Relaxed structures from a DFT study of Sc substituting for Al at the coincidence interface of Al3Sc(111) with two sheets of graphene

They can include metastable forms and reference structures, such as a clean host or a free molecule. Learned potentials proposed many of the starting structures, and made any amorphous part.

A periodic cell (Al80Sc28), relaxed in r2SCAN+rVV10:
108
Lattice="12.2402 0 0 0 12.2402 0 0 0 12.2402" pbc="T T T"
Al 6.12 2.041 0
Sc 0.001 8.16 0.007
Sc 0.002 2.04 2.039
Al 4.069 2.04 2.04
Al 8.173 2.04 2.04
Al 2.044 4.097 2.04
Al 6.122 4.082 2.04
Al 10.199 4.097 2.039
Al 0 6.111 2.04
Al 4.081 6.121 2.04
Al 8.16 6.12 2.04
Al 2.05 8.16 2.041
Al 6.121 8.161 2.041
Al 10.192 8.159 2.04
Al 0.001 10.209 2.041
Al 4.082 10.2 2.041
Al 8.161 10.2 2.041
Al 2.043 12.222 2.042
Al 6.12 12.238 2.041
Al 10.197 12.225 2.041
Al 2.047 2.039 4.102
Al 6.122 2.04 4.081
Al 10.197 2.039 4.102
Sc 0.002 4.136 4.14
Sc 4.096 4.087 4.087
Sc 8.149 4.087 4.087
Al 2.054 6.128 4.087
Al 6.122 6.124 4.083
Al 10.188 6.128 4.085
Sc 0 8.159 4.075
Sc 4.085 8.16 4.085
Sc 8.157 8.16 4.082
Al 2.054 10.191 4.087
Al 6.121 10.196 4.084
Al 10.188 10.193 4.085
Sc 0.001 12.183 4.14
Sc 4.095 12.232 4.088
Sc 8.148 12.233 4.088
Al 0 2.04 6.116
Al 4.08 2.04 6.123
Al 8.162 2.04 6.122
Al 2.055 4.083 6.13
Al 6.122 4.082 6.125
Al 10.188 4.083 6.13
Al 0.001 6.135 6.136
Al 4.085 6.124 6.125
Al 8.157 6.123 6.125
Al 2.041 8.159 6.124
Al 6.122 8.16 6.125
Al 10.2 8.161 6.123
Al 0.002 10.184 6.136
Al 4.084 10.197 6.125
Al 8.156 10.196 6.125
Al 2.055 12.237 6.129
Al 6.121 12.237 6.125
Al 10.188 12.236 6.131
Sc 0.002 0.004 8.162
Al 2.052 2.041 8.16
Al 6.121 2.04 8.16
Al 10.189 2.039 8.162
Sc -0.001 4.075 8.16
Sc 4.086 4.083 8.161
Sc 8.157 4.083 8.16
Al 2.043 6.123 8.16
Al 6.122 6.123 8.161
Al 10.198 6.123 8.162
Sc 0 8.16 8.161
Sc 4.084 8.16 8.16
Sc 8.158 8.16 8.162
Al 2.043 10.197 8.159
Al 6.12 10.197 8.16
Al 10.198 10.197 8.161
Sc 4.084 12.237 8.161
Sc 8.155 12.237 8.16
Al 0.001 2.04 10.206
Al 4.08 2.041 10.2
Al 8.162 2.04 10.198
Al 2.054 4.084 10.19
Al 6.121 4.084 10.196
Al 10.187 4.083 10.192
Al 0 6.136 10.185
Al 4.086 6.124 10.197
Al 8.157 6.123 10.196
Al 2.041 8.16 10.198
Al 6.12 8.16 10.196
Al 10.2 8.16 10.197
Al 0 10.184 10.185
Al 4.085 10.197 10.196
Al 8.156 10.197 10.196
Al 2.054 12.237 10.192
Al 6.12 12.238 10.196
Al 10.187 12.237 10.191
Al 2.044 2.04 12.218
Al 10.194 2.041 12.219
Sc 0.001 4.137 12.182
Sc 4.094 4.088 12.234
Sc 8.146 4.088 12.233
Al 2.053 6.128 12.236
Al 6.12 6.124 12.237
Al 10.188 6.129 12.234
Sc 4.085 8.161 12.239
Sc 8.156 8.16 12.236
Al 2.053 10.192 12.236
Al 6.12 10.197 12.238
Al 10.188 10.192 12.235
Sc 0 12.183 12.181
Sc 4.093 12.234 12.234
Sc 8.146 12.233 12.234

A periodic cell (Al53C64Sc19), relaxed in r2SCAN+rVV10 with the first 44 atoms held:
136
Lattice="8.6554 4.9972 0 -8.6554 4.9972 0 0 0 22.6063" pbc="T T T"
C -0.731 1.244 16.466
C 2.155 1.244 16.472
C -2.894 2.493 16.453
C -0.009 2.493 16.47
C 1.433 2.492 16.475
C 4.319 2.493 16.47
C -5.058 3.741 16.466
C -2.172 3.741 16.467
C -0.73 3.742 16.472
C 2.155 3.742 16.477
C 3.598 3.743 16.466
C 6.482 3.743 16.467
C -7.221 4.992 16.475
C -4.337 4.991 16.477
C -2.893 4.991 16.479
C -0.01 4.992 16.477
C 1.433 4.992 16.479
C 4.319 4.992 16.453
C 5.761 4.992 16.453
C 8.646 4.992 16.477
C -5.058 6.242 16.475
C -2.172 6.242 16.477
C -0.73 6.241 16.475
C 2.155 6.242 16.467
C 3.598 6.241 16.453
C 6.482 6.241 16.453
C -2.894 7.49 16.472
C -0.008 7.489 16.477
C 1.434 7.49 16.472
C 4.319 7.49 16.453
C -0.73 8.739 16.479
C 2.155 8.739 16.47
Al -2.2 2.061 20.087
Al 0.738 2.064 20.078
Al -6.503 4.604 20.078
Al -0.728 4.604 20.079
Al 5.04 4.607 20.087
Al -5.081 7.057 20.078
Al -2.149 7.057 20.079
Al 0.686 7.061 20.079
Al 3.625 7.058 20.087
Sc -3.615 4.575 20.22
Sc 2.155 4.575 20.22
Sc 7.925 4.575 20.22
Al -0.738 1.255 2.34
Sc 2.148 1.255 2.328
Al -5.066 3.755 2.33
Al -2.181 3.752 2.334
Al 0.704 3.751 2.335
Al 3.589 3.755 2.328
Al 6.477 3.756 2.335
Al -3.621 6.249 2.328
Sc -0.737 6.249 2.327
Al 2.146 6.249 2.328
Sc 5.033 6.252 2.329
Al 0.701 8.754 2.333
Al -2.179 2.095 4.712
Al 0.7 2.094 4.713
Al 3.589 2.091 4.697
Al -6.514 4.595 4.704
Sc -3.628 4.588 4.7
Al -0.74 4.581 4.716
Sc 2.146 4.588 4.701
Al 5.033 4.594 4.706
Sc 7.915 4.593 4.721
Al -2.179 7.085 4.698
Al 0.7 7.086 4.697
Al 3.588 7.088 4.698
Sc 5.035 2.923 7.037
Sc 2.134 7.921 7.036
Al 0.676 0.416 7.136
Sc -0.743 2.911 7.106
Al -3.627 2.951 7.1
Al 2.141 2.951 7.1
Al -5.05 5.414 7.093
Al -2.203 5.404 7.102
Al 0.715 5.405 7.102
Al 3.562 5.413 7.094
Al 6.493 5.414 7.138
Al -0.743 7.944 7.095
Sc 2.165 1.284 9.418
Sc -0.746 6.28 9.409
Sc 4.998 6.281 9.417
Al -5.062 3.794 9.485
Al -2.278 3.779 9.531
Al 0.786 3.781 9.532
Al 3.57 3.794 9.486
Al 6.481 3.832 9.52
Al -3.611 6.245 9.527
Al 2.119 6.245 9.527
Al 0.682 8.831 9.519
Sc -0.749 1.327 10.717
C -0.04 0.075 13.006
C -2.21 1.33 12.973
C 0.687 1.331 12.975
C 2.133 1.331 13.003
C -4.372 2.582 13.037
C -1.483 2.586 12.998
C -0.039 2.585 13
C 2.849 2.582 13.04
C -2.209 3.837 13.044
C 0.686 3.838 13.045
C -5.806 5.078 13.04
C 4.284 5.077 13.039
C 7.173 5.073 13.004
C 5.001 6.328 12.999
C 4.289 2.579 13.068
C -6.531 3.827 13.059
C -3.647 3.832 13.056
C 2.124 3.831 13.058
C 5.009 3.828 13.058
C 6.447 3.821 13.05
C -4.367 5.079 13.068
C -1.483 5.081 13.078
C -0.039 5.08 13.079
C 2.844 5.08 13.067
C -3.645 6.328 13.079
C -2.206 6.328 13.092
C 0.683 6.328 13.092
C 2.122 6.328 13.078
C -1.483 7.576 13.083
C -0.039 7.576 13.083
C 2.844 7.577 13.067
C 0.686 8.819 13.052
Al 0.73 0.431 22.53
Al -3.619 2.887 22.531
Al 2.15 2.886 22.53
Al -5.082 5.426 22.529
Al -2.154 5.428 22.528
Al 0.688 5.426 22.529
Al 3.615 5.427 22.53
Al 6.46 5.426 22.532
Al -0.734 7.885 22.531
Sc -0.733 2.915 22.601
Sc 5.037 2.915 22.598
Sc 2.151 7.913 22.598

A periodic cell (Al53C64Sc19), relaxed in r2SCAN+rVV10 with the first 44 atoms held:
136
Lattice="8.6554 4.9972 0 -8.6554 4.9972 0 0 0 22.6063" pbc="T T T"
C -0.731 1.244 16.466
C 2.155 1.244 16.472
C -2.894 2.493 16.453
C -0.009 2.493 16.47
C 1.433 2.492 16.475
C 4.319 2.493 16.47
C -5.058 3.741 16.466
C -2.172 3.741 16.467
C -0.73 3.742 16.472
C 2.155 3.742 16.477
C 3.598 3.743 16.466
C 6.482 3.743 16.467
C -7.221 4.992 16.475
C -4.337 4.991 16.477
C -2.893 4.991 16.479
C -0.01 4.992 16.477
C 1.433 4.992 16.479
C 4.319 4.992 16.453
C 5.761 4.992 16.453
C 8.646 4.992 16.477
C -5.058 6.242 16.475
C -2.172 6.242 16.477
C -0.73 6.241 16.475
C 2.155 6.242 16.467
C 3.598 6.241 16.453
C 6.482 6.241 16.453
C -2.894 7.49 16.472
C -0.008 7.489 16.477
C 1.434 7.49 16.472
C 4.319 7.49 16.453
C -0.73 8.739 16.479
C 2.155 8.739 16.47
Al -2.2 2.061 20.087
Al 0.738 2.064 20.078
Al -6.503 4.604 20.078
Al -0.728 4.604 20.079
Al 5.04 4.607 20.087
Al -5.081 7.057 20.078
Al -2.149 7.057 20.079
Al 0.686 7.061 20.079
Al 3.625 7.058 20.087
Sc -3.615 4.575 20.22
Sc 2.155 4.575 20.22
Sc 7.925 4.575 20.22
Al -0.738 1.275 2.315
Sc 2.149 1.279 2.317
Al -5.062 3.779 2.323
Al -2.183 3.78 2.321
Al 0.706 3.778 2.317
Al 3.59 3.775 2.322
Al 6.475 3.773 2.324
Al -3.621 6.274 2.328
Sc -0.736 6.276 2.317
Al 2.151 6.272 2.316
Sc 5.034 6.272 2.318
Al 0.705 8.776 2.316
Al -2.183 2.121 4.68
Al 0.705 2.123 4.68
Al 3.593 2.128 4.697
Al -6.505 4.628 4.688
Sc -3.624 4.626 4.705
Al -0.743 4.628 4.687
Sc 2.144 4.621 4.682
Al 5.032 4.613 4.701
Sc 7.919 4.621 4.683
Al -2.183 7.124 4.699
Al 0.706 7.121 4.679
Al 3.593 7.118 4.681
Sc -0.751 2.964 7.01
Sc 2.154 7.961 7.011
Al 0.681 0.457 7.072
Al -3.626 2.988 7.075
Al 2.142 2.992 7.075
Sc 5.029 2.954 7.09
Al 3.569 5.447 7.08
Al 6.488 5.447 7.079
Al -5.045 5.458 7.12
Al -2.207 5.458 7.119
Al 0.72 5.456 7.071
Al -0.739 7.989 7.075
Sc 2.113 1.337 9.4
Sc -0.713 6.335 9.402
Sc 5.027 6.328 9.392
Al -0.76 1.298 9.491
Al 0.702 3.841 9.453
Al 3.478 3.841 9.488
Al 6.577 3.842 9.489
Al -5.049 3.887 9.487
Al -2.207 3.89 9.486
Al 2.161 6.296 9.491
Al 0.697 8.839 9.453
Sc -3.629 6.443 10.639
C 2.127 1.579 12.899
C 1.412 2.83 12.936
C 4.3 2.834 12.892
C 3.575 4.085 12.936
C 6.469 4.085 12.937
C -7.244 5.325 12.94
C -4.355 5.321 12.92
C -2.911 5.32 12.92
C -0.023 5.326 12.941
C -5.081 6.575 12.873
C -2.185 6.575 12.874
C -0.739 6.576 12.9
C -2.912 7.83 12.893
C -0.023 7.827 12.937
C -0.029 0.331 12.966
C -2.19 1.58 12.993
C -0.75 1.579 12.979
C -4.356 2.827 12.995
C -2.911 2.827 12.995
C -0.028 2.828 12.971
C -6.519 4.075 12.966
C -5.081 4.068 12.965
C -2.186 4.069 12.965
C -0.748 4.075 12.966
C 2.137 4.08 12.953
C 1.417 5.327 12.966
C 4.3 5.329 12.97
C 5.744 5.328 12.97
C 2.138 6.577 12.98
C 3.578 6.576 12.993
C 1.417 7.825 12.971
C -0.749 9.077 12.954
Al 0.731 0.444 22.523
Al -3.618 2.901 22.528
Al 2.152 2.899 22.525
Al -5.08 5.44 22.525
Al -2.154 5.442 22.524
Al 0.689 5.44 22.523
Al 3.617 5.441 22.523
Al 6.459 5.439 22.524
Al -0.734 7.896 22.526
Sc -0.733 2.929 22.589
Sc 5.037 2.929 22.593
Sc 2.152 7.927 22.589

A periodic cell (Al54C64Sc18), relaxed in r2SCAN+rVV10 with the first 44 atoms held:
136
Lattice="8.6554 4.9972 0 -8.6554 4.9972 0 0 0 22.6063" pbc="T T T"
C -0.731 1.244 16.466
C 2.155 1.244 16.472
C -2.894 2.493 16.453
C -0.009 2.493 16.47
C 1.433 2.492 16.475
C 4.319 2.493 16.47
C -5.058 3.741 16.466
C -2.172 3.741 16.467
C -0.73 3.742 16.472
C 2.155 3.742 16.477
C 3.598 3.743 16.466
C 6.482 3.743 16.467
C -7.221 4.992 16.475
C -4.337 4.991 16.477
C -2.893 4.991 16.479
C -0.01 4.992 16.477
C 1.433 4.992 16.479
C 4.319 4.992 16.453
C 5.761 4.992 16.453
C 8.646 4.992 16.477
C -5.058 6.242 16.475
C -2.172 6.242 16.477
C -0.73 6.241 16.475
C 2.155 6.242 16.467
C 3.598 6.241 16.453
C 6.482 6.241 16.453
C -2.894 7.49 16.472
C -0.008 7.489 16.477
C 1.434 7.49 16.472
C 4.319 7.49 16.453
C -0.73 8.739 16.479
C 2.155 8.739 16.47
Al -2.2 2.061 20.087
Al 0.738 2.064 20.078
Al -6.503 4.604 20.078
Al -0.728 4.604 20.079
Al 5.04 4.607 20.087
Al -5.081 7.057 20.078
Al -2.149 7.057 20.079
Al 0.686 7.061 20.079
Al 3.625 7.058 20.087
Sc -3.615 4.575 20.22
Sc 2.155 4.575 20.22
Sc 7.925 4.575 20.22
Al -0.735 1.254 2.308
Sc 2.15 1.254 2.302
Al -5.062 3.754 2.309
Al -2.18 3.754 2.308
Al 0.708 3.754 2.309
Al 3.59 3.754 2.308
Al 6.478 3.753 2.309
Al -3.62 6.251 2.308
Sc -0.735 6.251 2.302
Al 2.15 6.251 2.308
Sc 5.035 6.251 2.303
Al 0.704 8.752 2.307
Al -2.18 2.091 4.668
Al 0.708 2.09 4.669
Al 3.59 2.091 4.668
Al -6.507 4.59 4.669
Sc -3.622 4.59 4.674
Al -0.737 4.59 4.669
Sc 2.148 4.59 4.674
Al 5.033 4.59 4.669
Sc 7.918 4.59 4.674
Al -2.177 7.087 4.669
Al 0.705 7.088 4.667
Al 3.594 7.087 4.669
Sc -0.739 2.928 7.003
Sc 5.031 2.928 7.003
Sc 2.146 7.925 7.002
Al 0.681 0.416 7.065
Al -3.624 2.957 7.063
Al 2.146 2.957 7.064
Al -5.046 5.414 7.065
Al -2.204 5.413 7.065
Al 0.724 5.414 7.064
Al 3.567 5.413 7.065
Al 6.494 5.415 7.064
Al -0.739 7.954 7.063
Sc 2.143 1.27 9.362
Sc -0.742 6.266 9.361
Sc 5.029 6.266 9.361
Al -0.742 1.239 9.503
Al -5.043 3.78 9.503
Al -2.21 3.783 9.497
Al 0.727 3.781 9.507
Al 3.56 3.781 9.507
Al 6.498 3.783 9.497
Al -3.627 6.237 9.507
Al 2.144 6.237 9.498
Al 0.675 8.778 9.5
C -0.858 1.058 13.136
C 0.584 1.058 13.144
C -3.022 2.309 13.118
C -1.579 2.308 13.128
C 1.305 2.307 13.139
C 2.748 2.308 13.136
C -5.186 3.557 13.135
C -3.744 3.558 13.129
C -0.858 3.556 13.128
C 0.584 3.557 13.131
C 3.469 3.557 13.128
C 4.911 3.557 13.125
C -7.35 4.806 13.148
C -5.908 4.807 13.144
C -3.023 4.806 13.13
C -1.581 4.806 13.121
C 1.306 4.806 13.128
C 2.747 4.806 13.127
C 5.634 4.805 13.12
C 7.076 4.806 13.132
C -5.186 6.055 13.139
C -3.744 6.056 13.131
C -0.858 6.055 13.115
C 0.585 6.056 13.122
C 3.468 6.056 13.12
C 4.912 6.056 13.11
C -3.023 7.305 13.126
C -1.58 7.306 13.122
C 1.306 7.306 13.133
C 2.747 7.306 13.13
C -0.858 8.555 13.134
C 0.584 8.555 13.14
Al 0.732 0.431 22.518
Al -3.618 2.888 22.52
Al 2.152 2.887 22.519
Al -5.081 5.427 22.518
Al -2.153 5.428 22.518
Al 0.689 5.427 22.518
Al 3.617 5.428 22.518
Al 6.46 5.427 22.519
Al -0.733 7.884 22.519
Sc -0.732 2.916 22.58
Sc 5.037 2.916 22.58
Sc 2.152 7.913 22.58

A periodic cell (Al53C64Sc19), relaxed in r2SCAN+rVV10 with the first 44 atoms held:
136
Lattice="8.6554 4.9972 0 -8.6554 4.9972 0 0 0 22.6063" pbc="T T T"
C -0.731 1.244 16.466
C 2.155 1.244 16.472
C -2.894 2.493 16.453
C -0.009 2.493 16.47
C 1.433 2.492 16.475
C 4.319 2.493 16.47
C -5.058 3.741 16.466
C -2.172 3.741 16.467
C -0.73 3.742 16.472
C 2.155 3.742 16.477
C 3.598 3.743 16.466
C 6.482 3.743 16.467
C -7.221 4.992 16.475
C -4.337 4.991 16.477
C -2.893 4.991 16.479
C -0.01 4.992 16.477
C 1.433 4.992 16.479
C 4.319 4.992 16.453
C 5.761 4.992 16.453
C 8.646 4.992 16.477
C -5.058 6.242 16.475
C -2.172 6.242 16.477
C -0.73 6.241 16.475
C 2.155 6.242 16.467
C 3.598 6.241 16.453
C 6.482 6.241 16.453
C -2.894 7.49 16.472
C -0.008 7.489 16.477
C 1.434 7.49 16.472
C 4.319 7.49 16.453
C -0.73 8.739 16.479
C 2.155 8.739 16.47
Al -2.2 2.061 20.087
Al 0.738 2.064 20.078
Al -6.503 4.604 20.078
Al -0.728 4.604 20.079
Al 5.04 4.607 20.087
Al -5.081 7.057 20.078
Al -2.149 7.057 20.079
Al 0.686 7.061 20.079
Al 3.625 7.058 20.087
Sc -3.615 4.575 20.22
Sc 2.155 4.575 20.22
Sc 7.925 4.575 20.22
Al -0.741 1.256 2.334
Sc 2.143 1.254 2.326
Al -5.064 3.753 2.335
Al -2.185 3.753 2.337
Al 0.701 3.752 2.335
Al 3.583 3.752 2.327
Al 6.475 3.751 2.329
Al -3.624 6.247 2.334
Sc -0.738 6.249 2.327
Al 2.148 6.25 2.328
Sc 5.032 6.248 2.327
Al 0.7 8.753 2.327
Al -2.181 2.09 4.71
Al 0.695 2.092 4.715
Al 3.58 2.088 4.695
Al -6.514 4.591 4.697
Sc -3.625 4.586 4.722
Al -0.741 4.582 4.711
Sc 2.141 4.59 4.7
Al 5.026 4.584 4.697
Sc 7.91 4.587 4.7
Al -2.181 7.079 4.706
Al 0.7 7.087 4.696
Al 3.594 7.086 4.705
Sc 5.014 2.92 7.036
Sc 2.138 7.932 7.035
Al 0.667 0.421 7.098
Sc -0.763 2.934 7.103
Al -3.63 2.955 7.136
Al 2.127 2.954 7.098
Al -5.067 5.417 7.092
Al -2.214 5.406 7.14
Al 0.711 5.413 7.099
Al 3.559 5.411 7.091
Al 6.482 5.414 7.097
Al -0.748 7.949 7.093
Sc 2.145 1.256 9.404
Sc 5.02 6.228 9.416
Sc -0.725 6.272 9.419
Al -0.782 1.178 9.532
Al -5.016 3.739 9.517
Al 0.749 3.83 9.536
Al 3.547 3.751 9.524
Al 6.496 3.756 9.488
Al -3.589 6.218 9.521
Al 2.154 6.234 9.489
Al 0.683 8.787 9.525
Sc -2.154 3.729 10.714
C -0.735 1.214 13.048
C -2.906 2.467 12.974
C -1.457 2.467 13.002
C -5.076 3.721 13.05
C -3.631 3.723 13.004
C -0.734 3.719 13.005
C 0.711 3.72 13.049
C -2.908 4.974 13.007
C -1.46 4.974 12.978
C 5.751 4.967 13.039
C -0.735 6.227 13.005
C 0.705 6.221 13.042
C 3.585 6.217 13.039
C 5.025 6.211 13.002
C -1.462 7.472 13.042
C 0.702 1.22 13.082
C 1.426 2.472 13.082
C 2.866 2.472 13.094
C 3.587 3.72 13.081
C 5.028 3.719 13.068
C -7.232 4.969 13.094
C -5.792 4.969 13.083
C 1.427 4.97 13.06
C 2.865 4.968 13.069
C 7.195 4.968 13.058
C -5.068 6.221 13.083
C -3.631 6.226 13.052
C -2.905 7.47 13.06
C 1.424 7.47 13.069
C 2.863 7.469 13.057
C -0.739 8.719 13.069
C 0.702 8.718 13.081
Al 0.73 0.431 22.529
Al -3.62 2.887 22.532
Al 2.149 2.885 22.529
Al -5.082 5.425 22.531
Al -2.155 5.427 22.53
Al 0.687 5.425 22.529
Al 3.614 5.427 22.529
Al 6.458 5.426 22.53
Al -0.736 7.883 22.529
Sc -0.735 2.915 22.6
Sc 5.035 2.914 22.597
Sc 2.15 7.912 22.597

A periodic cell (Al54C64Sc18), relaxed in r2SCAN+rVV10 with the first 44 atoms held:
136
Lattice="8.6554 4.9972 0 -8.6554 4.9972 0 0 0 22.6063" pbc="T T T"
C -0.731 1.244 16.466
C 2.155 1.244 16.472
C -2.894 2.493 16.453
C -0.009 2.493 16.47
C 1.433 2.492 16.475
C 4.319 2.493 16.47
C -5.058 3.741 16.466
C -2.172 3.741 16.467
C -0.73 3.742 16.472
C 2.155 3.742 16.477
C 3.598 3.743 16.466
C 6.482 3.743 16.467
C -7.221 4.992 16.475
C -4.337 4.991 16.477
C -2.893 4.991 16.479
C -0.01 4.992 16.477
C 1.433 4.992 16.479
C 4.319 4.992 16.453
C 5.761 4.992 16.453
C 8.646 4.992 16.477
C -5.058 6.242 16.475
C -2.172 6.242 16.477
C -0.73 6.241 16.475
C 2.155 6.242 16.467
C 3.598 6.241 16.453
C 6.482 6.241 16.453
C -2.894 7.49 16.472
C -0.008 7.489 16.477
C 1.434 7.49 16.472
C 4.319 7.49 16.453
C -0.73 8.739 16.479
C 2.155 8.739 16.47
Al -2.2 2.061 20.087
Al 0.738 2.064 20.078
Al -6.503 4.604 20.078
Al -0.728 4.604 20.079
Al 5.04 4.607 20.087
Al -5.081 7.057 20.078
Al -2.149 7.057 20.079
Al 0.686 7.061 20.079
Al 3.625 7.058 20.087
Sc -3.615 4.575 20.22
Sc 2.155 4.575 20.22
Sc 7.925 4.575 20.22
Al -0.735 1.254 2.308
Sc 2.151 1.254 2.302
Al -5.062 3.754 2.309
Al -2.18 3.754 2.307
Al 0.709 3.754 2.308
Al 3.59 3.754 2.307
Al 6.479 3.754 2.309
Al -3.62 6.251 2.307
Sc -0.734 6.251 2.302
Al 2.15 6.252 2.308
Sc 5.036 6.251 2.303
Al 0.705 8.752 2.307
Al -2.18 2.091 4.667
Al 0.709 2.09 4.668
Al 3.591 2.091 4.667
Al -6.507 4.59 4.668
Sc -3.622 4.59 4.674
Al -0.736 4.59 4.668
Sc 2.149 4.59 4.673
Al 5.034 4.59 4.668
Sc 7.919 4.59 4.673
Al -2.176 7.087 4.669
Al 0.706 7.088 4.667
Al 3.594 7.087 4.668
Sc -0.739 2.929 7.002
Sc 5.032 2.928 7.002
Sc 2.146 7.926 7.002
Al 0.682 0.416 7.064
Al -3.623 2.957 7.063
Al 2.147 2.957 7.063
Al -5.045 5.415 7.064
Al -2.203 5.413 7.065
Al 0.725 5.415 7.064
Al 3.567 5.414 7.064
Al 6.495 5.415 7.064
Al -0.738 7.955 7.063
Sc 2.144 1.27 9.361
Sc -0.741 6.267 9.361
Sc 5.029 6.267 9.361
Al -0.741 1.24 9.496
Al -5.042 3.782 9.496
Al -2.209 3.781 9.504
Al 0.728 3.781 9.503
Al 3.56 3.782 9.495
Al 6.498 3.782 9.505
Al -3.625 6.238 9.506
Al 2.145 6.238 9.502
Al 0.676 8.78 9.502
C -2.068 1.262 13.119
C 0.815 1.262 13.12
C -4.233 2.512 13.119
C -1.347 2.512 13.127
C 0.095 2.512 13.129
C 2.981 2.512 13.121
C -6.397 3.76 13.13
C -3.511 3.761 13.128
C -2.069 3.761 13.132
C 0.817 3.761 13.136
C 2.258 3.761 13.132
C 5.144 3.76 13.126
C -8.561 5.01 13.131
C -5.674 5.009 13.121
C -4.232 5.01 13.129
C -1.347 5.01 13.141
C 0.095 5.01 13.144
C 2.98 5.01 13.131
C 4.422 5.009 13.119
C 7.308 5.01 13.129
C -6.397 6.259 13.114
C -3.511 6.259 13.132
C -2.069 6.259 13.14
C 0.816 6.259 13.145
C 2.259 6.259 13.136
C 5.144 6.259 13.11
C -4.232 7.509 13.127
C -1.347 7.508 13.141
C 0.095 7.508 13.144
C 2.98 7.508 13.129
C -2.069 8.758 13.132
C 0.816 8.758 13.136
Al 0.732 0.431 22.517
Al -3.618 2.888 22.519
Al 2.152 2.887 22.518
Al -5.081 5.427 22.517
Al -2.153 5.428 22.518
Al 0.689 5.427 22.518
Al 3.617 5.428 22.518
Al 6.46 5.427 22.519
Al -0.733 7.884 22.519
Sc -0.732 2.916 22.58
Sc 5.037 2.916 22.58
Sc 2.152 7.913 22.58

A periodic cell (Al53C64Sc19), relaxed in r2SCAN+rVV10 with the first 44 atoms held:
136
Lattice="8.6554 4.9972 0 -8.6554 4.9972 0 0 0 22.6063" pbc="T T T"
C -0.731 1.244 16.466
C 2.155 1.244 16.472
C -2.894 2.493 16.453
C -0.009 2.493 16.47
C 1.433 2.492 16.475
C 4.319 2.493 16.47
C -5.058 3.741 16.466
C -2.172 3.741 16.467
C -0.73 3.742 16.472
C 2.155 3.742 16.477
C 3.598 3.743 16.466
C 6.482 3.743 16.467
C -7.221 4.992 16.475
C -4.337 4.991 16.477
C -2.893 4.991 16.479
C -0.01 4.992 16.477
C 1.433 4.992 16.479
C 4.319 4.992 16.453
C 5.761 4.992 16.453
C 8.646 4.992 16.477
C -5.058 6.242 16.475
C -2.172 6.242 16.477
C -0.73 6.241 16.475
C 2.155 6.242 16.467
C 3.598 6.241 16.453
C 6.482 6.241 16.453
C -2.894 7.49 16.472
C -0.008 7.489 16.477
C 1.434 7.49 16.472
C 4.319 7.49 16.453
C -0.73 8.739 16.479
C 2.155 8.739 16.47
Al -2.2 2.061 20.087
Al 0.738 2.064 20.078
Al -6.503 4.604 20.078
Al -0.728 4.604 20.079
Al 5.04 4.607 20.087
Al -5.081 7.057 20.078
Al -2.149 7.057 20.079
Al 0.686 7.061 20.079
Al 3.625 7.058 20.087
Sc -3.615 4.575 20.22
Sc 2.155 4.575 20.22
Sc 7.925 4.575 20.22
Al -0.749 1.29 2.317
Sc 2.137 1.294 2.319
Al -5.074 3.795 2.324
Al -2.194 3.795 2.322
Al 0.694 3.794 2.318
Al 3.579 3.79 2.324
Al 6.464 3.789 2.326
Al -3.633 6.29 2.33
Sc -0.748 6.291 2.319
Al 2.139 6.287 2.317
Sc 5.022 6.287 2.32
Al 0.693 8.791 2.317
Al -2.2 2.143 4.683
Al 0.688 2.145 4.682
Al 3.577 2.15 4.7
Al -6.521 4.65 4.69
Sc -3.64 4.647 4.707
Sc 2.127 4.643 4.684
Al 5.015 4.635 4.704
Sc 7.902 4.643 4.685
Al -0.759 4.65 4.689
Al -2.2 7.146 4.701
Al 0.689 7.143 4.682
Al 3.576 7.14 4.684
Sc -0.772 2.992 7.014
Sc 2.134 7.99 7.013
Al 0.66 0.485 7.074
Al -3.646 3.017 7.079
Al 2.119 3.022 7.076
Sc 5.008 2.983 7.096
Al -5.067 5.487 7.121
Al -2.227 5.486 7.119
Al 0.698 5.485 7.075
Al 3.548 5.476 7.082
Al 6.467 5.476 7.084
Al -0.759 8.018 7.078
Sc 2.085 1.375 9.397
Sc -0.745 6.371 9.403
Sc 5.001 6.362 9.396
Al -0.786 1.334 9.498
Al -5.072 3.928 9.493
Al -2.239 3.93 9.493
Al 0.669 3.875 9.461
Al 3.442 3.882 9.488
Al 6.556 3.881 9.493
Al 2.13 6.333 9.495
Al 0.677 8.87 9.46
Sc -3.673 6.529 10.651
C 2.027 1.78 12.926
C 4.2 3.035 12.912
C -5.182 6.775 12.899
C -2.286 6.776 12.908
C -0.84 6.777 12.932
C -3.013 8.031 12.915
C -0.13 0.532 12.987
C -2.291 1.781 13.011
C -0.851 1.781 12.999
C -4.457 3.029 13.024
C -3.013 3.028 13.022
C -0.128 3.03 12.994
C 1.311 3.031 12.96
C -6.62 4.277 12.994
C -5.182 4.27 12.996
C -2.287 4.27 12.996
C -0.849 4.276 12.993
C 2.036 4.281 12.974
C 3.474 4.285 12.955
C 6.368 4.286 12.955
C -7.345 5.527 12.967
C -4.456 5.522 12.953
C -3.012 5.521 12.957
C -0.123 5.527 12.97
C 1.317 5.529 12.989
C 4.199 5.53 12.987
C 5.643 5.529 12.985
C 2.037 6.779 13.006
C 3.477 6.778 13.016
C -0.124 8.029 12.966
C 1.315 8.027 12.999
C -0.85 9.278 12.976
Al 0.724 0.453 22.523
Al -3.625 2.909 22.529
Al 2.146 2.907 22.527
Al -5.087 5.448 22.525
Al 0.683 5.448 22.523
Al 3.61 5.449 22.524
Al 6.453 5.448 22.524
Al -2.161 5.45 22.525
Al -0.741 7.904 22.527
Sc -0.74 2.938 22.59
Sc 5.03 2.938 22.595
Sc 2.145 7.936 22.59
